Relaxed point defects in BiLuLi2Te4 (P2/m)

Each is one defect in a periodic cell, named by the atoms that it adds and removes. Nearby atoms may have rearranged, and its site needn't be the most stable one. Unless it was free, the lattice is the bulk crystal's, which may come from another functional.

One interstitial H atom (Bi4HLi8Lu4Te16, net moment 0.3 μB), relaxed in r2SCAN+rVV10 with the lattice free:
33
Lattice="-5.0185 0 -7.0087 2.5114 -8.5902 -7.0341 -2.5112 -8.5901 7.034" pbc="T T T"
Li -0.043 -8.588 -10.483
Te -2.504 -8.588 -8.748
Bi 2.46 -8.588 -7.051
Lu -1.284 -10.746 -6.99
Lu -1.284 -6.429 -6.99
Bi -5.027 -8.588 -6.932
Te -3.723 -15.063 -5.185
Te -0.086 -12.907 -5.244
Te -3.698 -10.76 -5.156
Te -0.063 -8.588 -5.233
Te -3.698 -6.415 -5.156
Te -0.086 -4.269 -5.243
Te -3.724 -2.112 -5.185
Li -2.546 -12.883 -3.471
Li 1.226 -10.728 -3.486
Li -2.526 -8.588 -3.491
Li 1.226 -6.448 -3.486
Li -2.546 -4.292 -3.471
Te -5.168 -8.587 -1.97
Te -1.381 -15.004 -1.79
Te -1.364 -10.7 -1.756
Te -1.364 -6.475 -1.756
Te -1.381 -2.171 -1.79
Te -4.999 -12.858 -1.699
Te -4.999 -4.317 -1.699
Bi -0.032 -12.882 0.035
Lu -3.799 -10.634 0.047
Lu -3.799 -6.541 0.047
Bi -0.032 -4.293 0.034
H -3.934 -8.588 0.119
Te -2.422 -8.588 2.047
Li -1.29 -10.93 3.549
Li -1.29 -6.245 3.549
